Relaxed structures from a DFT study of Hf on Ir's site at the coherent twin boundary on (111) in Ir (Fm-3m)

They can include metastable forms and reference structures, such as a clean host or a free molecule. Learned potentials proposed many of the starting structures, and made any amorphous part.

A guest at one site (HfIr191), relaxed in r2SCAN:
192
Lattice="8.1569 -4.7094 0 0 9.4187 0 0 0 35.5277" pbc="T T T"
Ir 4.078 -2.355 -0.003
Ir 6.791 -2.343 -0.003
Hf 0 0 -0.003
Ir 2.733 0 -0.003
Ir 5.438 0 -0.003
Ir 6.791 2.343 -0.003
Ir 1.366 2.366 -0.003
Ir 4.078 2.355 -0.003
Ir 0 4.709 -0.003
Ir 2.719 4.709 -0.003
Ir 5.424 4.709 -0.003
Ir 1.366 7.052 -0.003
Ir 5.442 -3.142 2.216
Ir 1.371 -0.792 2.242
Ir 4.08 -0.787 2.222
Ir 6.799 -0.783 2.222
Ir 0 1.584 2.242
Ir 2.715 1.568 2.216
Ir 5.435 1.57 2.222
Ir 1.358 3.927 2.222
Ir 4.077 3.922 2.222
Ir 6.785 3.918 2.242
Ir 0 6.284 2.216
Ir 2.722 6.279 2.222
Ir 6.798 -3.925 4.447
Ir 5.443 -1.571 4.446
Ir 1.359 0.784 4.447
Ir 4.075 0.781 4.446
Ir 6.796 0.79 4.446
Ir 2.714 3.138 4.446
Ir 1.361 5.499 4.446
Ir 4.082 5.49 4.446
Ir 0 7.85 4.447
Ir 2.735 -1.579 4.476
Ir 5.422 3.13 4.476
Ir 0 3.158 4.476
Ir 4.08 -2.356 6.656
Ir 6.797 -2.355 6.662
Ir 0 0 6.652
Ir 2.719 0.001 6.662
Ir 5.438 0 6.657
Ir 1.36 2.354 6.662
Ir 4.077 2.354 6.656
Ir 6.798 2.355 6.662
Ir 0 4.711 6.656
Ir 2.719 4.709 6.657
Ir 5.438 4.71 6.662
Ir 1.359 7.064 6.662
Ir 5.438 -3.14 8.884
Ir 1.359 -0.785 8.885
Ir 4.078 -0.786 8.888
Ir 6.798 -0.784 8.888
Ir 0 1.569 8.885
Ir 2.719 1.57 8.884
Ir 5.437 1.57 8.888
Ir 1.359 3.925 8.888
Ir 4.078 3.924 8.888
Ir 6.798 3.925 8.885
Ir 0 6.279 8.884
Ir 2.72 6.28 8.888
Ir 4.078 -2.355 11.113
Ir 6.798 -2.354 11.114
Ir 0 0 11.113
Ir 2.719 -0.001 11.114
Ir 5.438 0 11.112
Ir 1.359 2.355 11.114
Ir 4.079 2.355 11.113
Ir 6.797 2.355 11.114
Ir 0 4.709 11.113
Ir 2.719 4.709 11.112
Ir 5.438 4.709 11.114
Ir 1.36 7.064 11.114
Ir 6.797 -3.924 13.32
Ir 2.719 -1.57 13.322
Ir 5.437 -1.57 13.32
Ir 1.36 0.785 13.32
Ir 4.079 0.785 13.32
Ir 6.797 0.784 13.32
Ir 0 3.14 13.322
Ir 2.719 3.14 13.32
Ir 5.437 3.139 13.322
Ir 1.359 5.494 13.32
Ir 4.078 5.495 13.32
Ir 0 7.849 13.32
Ir 5.438 -3.14 15.542
Ir 1.359 -0.785 15.542
Ir 4.078 -0.785 15.542
Ir 6.798 -0.785 15.542
Ir 0 1.57 15.542
Ir 2.719 1.57 15.542
Ir 5.438 1.57 15.542
Ir 1.359 3.925 15.542
Ir 4.078 3.924 15.542
Ir 6.798 3.925 15.542
Ir 0 6.28 15.542
Ir 2.719 6.279 15.542
Ir 4.078 -2.355 17.76
Ir 6.797 -2.354 17.76
Ir 0 0 17.76
Ir 2.719 0 17.76
Ir 5.438 0 17.76
Ir 1.36 2.355 17.76
Ir 4.078 2.355 17.76
Ir 6.797 2.354 17.76
Ir 0 4.709 17.76
Ir 2.719 4.709 17.76
Ir 5.438 4.709 17.76
Ir 1.36 7.064 17.76
Ir 6.798 -3.925 19.979
Ir 2.719 -1.57 19.979
Ir 5.438 -1.57 19.979
Ir 1.359 0.785 19.979
Ir 4.078 0.785 19.979
Ir 6.798 0.785 19.979
Ir 0 3.139 19.979
Ir 2.719 3.139 19.979
Ir 5.438 3.14 19.979
Ir 1.359 5.494 19.979
Ir 4.078 5.495 19.979
Ir 0 7.849 19.979
Ir 5.437 -3.139 22.199
Ir 1.36 -0.785 22.201
Ir 4.079 -0.785 22.201
Ir 6.797 -0.784 22.201
Ir 0 1.57 22.201
Ir 2.719 1.57 22.199
Ir 5.437 1.57 22.201
Ir 1.359 3.925 22.201
Ir 4.078 3.924 22.201
Ir 6.797 3.924 22.201
Ir 0 6.279 22.199
Ir 2.719 6.279 22.201
Ir 4.079 -2.355 24.408
Ir 6.797 -2.355 24.407
Ir 0 0 24.408
Ir 2.719 0.001 24.407
Ir 5.438 0 24.409
Ir 1.36 2.355 24.407
Ir 4.078 2.355 24.408
Ir 6.798 2.354 24.407
Ir 0 4.71 24.408
Ir 2.719 4.709 24.409
Ir 5.438 4.71 24.407
Ir 1.359 7.064 24.407
Ir 6.798 -3.925 26.636
Ir 2.719 -1.57 26.637
Ir 5.437 -1.57 26.633
Ir 1.359 0.785 26.636
Ir 4.078 0.786 26.633
Ir 6.798 0.784 26.633
Ir 0 3.14 26.637
Ir 2.72 3.139 26.633
Ir 5.438 3.14 26.637
Ir 1.359 5.494 26.633
Ir 4.078 5.495 26.633
Ir 0 7.849 26.636
Ir 4.077 -2.354 28.864
Ir 6.798 -2.355 28.859
Ir 0 0 28.869
Ir 2.719 -0.001 28.859
Ir 5.438 0 28.863
Ir 1.359 2.355 28.859
Ir 4.08 2.356 28.864
Ir 6.797 2.355 28.859
Ir 0 4.708 28.864
Ir 2.719 4.709 28.863
Ir 5.438 4.709 28.859
Ir 1.36 7.065 28.859
Ir 5.422 -3.13 31.045
Ir 2.735 1.579 31.045
Ir 0 6.26 31.045
Ir 1.359 -0.784 31.073
Ir 4.075 -0.781 31.075
Ir 6.796 -0.79 31.075
Ir 0 1.569 31.073
Ir 5.443 1.571 31.075
Ir 1.361 3.919 31.075
Ir 4.082 3.928 31.075
Ir 6.798 3.925 31.073
Ir 2.714 6.28 31.075
Ir 6.785 -3.918 33.279
Ir 2.715 -1.568 33.305
Ir 5.435 -1.57 33.298
Ir 1.371 0.792 33.279
Ir 4.08 0.787 33.298
Ir 6.799 0.783 33.298
Ir 0 3.135 33.305
Ir 2.722 3.14 33.298
Ir 5.442 3.142 33.305
Ir 1.358 5.492 33.298
Ir 4.077 5.497 33.298
Ir 0 7.835 33.279
